Relaxed surfaces of Co2Mn3O8 (Pmn21)

Miller indices refer to the conventional cell with roughly a = 5.7 Å, b = 4.9 Å, c = 9.4 Å. A slab's termination, or an adsorbate's site, needn't be the most stable one. Unless it was free, the lattice is the bulk crystal's, which may come from another functional.

A (010) slab (12 Co, 18 Mn and 48 O atoms, net moment 22 μB), relaxed in r2SCAN:
78
Lattice="5.709 0 0 0 9.2398 0 0 0 28.7843" pbc="T T F"
O 1.462 0.001 7.341
O 4.247 0.001 7.341
O 0 6.909 7.742
O 2.854 6.868 7.711
Mn 0 1.061 7.977
Co 2.854 0.995 8.106
Mn 1.383 7.758 8.508
Mn 4.326 7.758 8.508
O 1.44 2.049 8.678
O 4.268 2.049 8.678
Co 2.854 5.51 8.967
O 0 8.742 9.404
O 2.854 8.639 9.499
O 0 3.991 9.777
O 2.854 3.951 9.791
O 1.522 6.556 10.084
O 4.187 6.556 10.084
Mn 1.448 2.925 10.357
Mn 4.261 2.925 10.357
Co 0 5.518 11.007
Mn 2.854 7.553 11.014
O 2.854 1.874 11.051
O 0 1.882 11.194
Co 0 9.218 11.23
O 1.292 3.944 11.975
O 4.417 3.944 11.975
O 1.599 8.583 12.011
O 4.11 8.583 12.011
O 2.854 6.465 12.641
O 0 6.471 12.724
Co 2.854 0.939 12.788
Mn 0 2.854 12.863
Co 2.854 4.558 12.865
Mn 1.375 7.43 13.526
Mn 4.334 7.43 13.526
O 1.358 1.833 13.688
O 4.351 1.833 13.688
O 0 8.484 14.165
O 2.854 8.44 14.306
O 0 3.82 14.478
O 2.854 3.864 14.62
O 1.496 6.452 15.096
O 4.213 6.452 15.096
Mn 1.479 2.81 15.258
Mn 4.23 2.81 15.258
Mn 2.854 7.474 15.922
Co 0 9.178 15.919
Co 0 5.559 15.997
O 0 1.845 16.144
O 2.854 1.851 16.06
O 1.255 3.964 16.774
O 4.453 3.964 16.774
O 1.562 8.563 16.809
O 4.147 8.563 16.809
Co 2.854 4.598 17.555
O 2.854 6.502 17.59
O 0 6.494 17.734
Co 2.854 0.898 17.777
Mn 0 2.934 17.77
Mn 1.406 7.544 18.427
Mn 4.303 7.544 18.427
O 1.332 1.936 18.7
O 4.377 1.936 18.7
O 0 8.571 18.993
O 2.854 8.611 19.007
O 0 4.019 19.285
O 2.854 4.122 19.38
Co 0 0.89 19.817
O 1.414 6.669 20.107
O 4.295 6.669 20.107
Mn 1.471 3.138 20.276
Mn 4.238 3.138 20.276
Co 0 5.615 20.679
Mn 2.854 5.681 20.808
O 2.854 2.289 21.042
O 0 2.248 21.073
O 1.392 4.621 21.443
O 4.317 4.621 21.443

A (010) slab (20 Co, 30 Mn and 80 O atoms, net moment 34 μB), relaxed in r2SCAN with the first 52 atoms held:
130
Lattice="5.709 0 0 0 9.2398 0 0 0 38.5647" pbc="T T F"
O 0 3.933 14.424
O 2.854 3.99 14.559
Mn 1.486 2.928 15.198
Mn 4.223 2.928 15.198
O 1.487 6.579 15.166
O 4.222 6.579 15.166
O 2.854 1.923 15.921
Co 0 0.022 16.009
Co 0 5.612 15.997
Mn 2.854 7.564 15.98
O 0 1.94 16.054
O 1.273 4.043 16.754
O 4.436 4.043 16.754
O 1.582 8.663 16.92
O 4.127 8.663 16.92
O 2.854 6.56 17.62
Co 2.854 0.992 17.677
Mn 0 2.945 17.695
Co 2.854 4.642 17.665
O 0 6.543 17.754
O 1.368 1.96 18.508
O 4.341 1.96 18.508
Mn 1.369 7.548 18.476
Mn 4.34 7.548 18.476
O 0 8.61 19.115
O 0 3.933 19.314
O 2.854 8.552 19.251
O 2.854 3.99 19.449
Mn 1.486 2.928 20.088
Mn 4.223 2.928 20.088
O 1.487 6.579 20.056
O 4.222 6.579 20.056
O 2.854 1.923 20.811
Co 0 0.022 20.899
O 0 1.94 20.945
Co 0 5.612 20.888
Mn 2.854 7.564 20.87
O 1.273 4.043 21.644
O 4.436 4.043 21.644
O 1.582 8.663 21.811
O 4.127 8.663 21.811
O 2.854 6.56 22.51
Co 2.854 0.992 22.567
Mn 0 2.945 22.585
Co 2.854 4.642 22.556
O 0 6.543 22.644
O 1.368 1.96 23.398
O 4.341 1.96 23.398
Mn 1.369 7.548 23.366
Mn 4.34 7.548 23.366
O 0 8.61 24.006
O 2.854 8.552 24.141
O 1.462 0.098 7.346
O 4.247 0.098 7.346
O 2.854 6.995 7.728
O 0 7.019 7.775
Mn 0 1.166 7.963
Co 2.854 1.102 8.093
Mn 1.383 7.876 8.533
Mn 4.326 7.876 8.533
O 1.44 2.168 8.639
O 4.269 2.168 8.639
Co 2.854 5.647 8.986
O 0 8.867 9.421
O 2.854 8.76 9.523
O 0 4.116 9.74
O 2.854 4.064 9.747
O 1.524 6.679 10.116
O 4.185 6.679 10.116
Mn 1.446 3.046 10.313
Mn 4.263 3.046 10.313
O 2.854 1.996 11.009
Co 0 5.63 11.025
Mn 2.854 7.675 11.048
O 0 2.002 11.151
Co 0 0.095 11.251
O 1.291 4.077 11.926
O 4.418 4.077 11.926
O 1.596 8.702 12.05
O 4.113 8.702 12.05
O 2.854 6.591 12.681
Co 2.854 1.065 12.752
Mn 0 2.977 12.811
Co 2.854 4.683 12.813
O 0 6.591 12.769
O 1.357 1.962 13.62
O 4.352 1.962 13.62
Mn 1.375 7.551 13.577
Mn 4.334 7.551 13.577
O 0 8.602 14.226
O 2.854 8.545 14.368
O 0 3.925 24.197
O 2.854 3.983 24.339
O 1.497 6.582 24.945
O 4.211 6.582 24.945
Mn 1.479 2.931 24.988
Mn 4.23 2.931 24.988
Co 0 0.063 25.751
O 2.854 1.971 25.796
Co 0 5.685 25.813
Mn 2.854 7.597 25.754
O 0 1.971 25.884
O 1.258 4.082 26.514
O 4.451 4.082 26.514
O 1.563 8.696 26.638
O 4.146 8.696 26.638
Co 2.854 4.715 27.314
O 2.854 6.622 27.414
Co 2.854 1.01 27.54
Mn 0 3.055 27.517
O 0 6.616 27.556
Mn 1.408 7.665 28.252
Mn 4.301 7.665 28.252
O 1.331 2.059 28.448
O 4.378 2.059 28.448
O 0 8.684 28.818
O 2.854 8.736 28.825
O 0 4.14 29.041
O 2.854 4.247 29.144
Co 0 1.027 29.579
O 1.414 6.788 29.926
O 4.295 6.788 29.926
Mn 1.471 3.256 30.031
Mn 4.238 3.256 30.031
Co 0 5.722 30.471
Mn 2.854 5.786 30.602
O 0 2.375 30.837
O 2.854 2.399 30.79
O 1.393 4.718 31.218
O 4.316 4.718 31.218
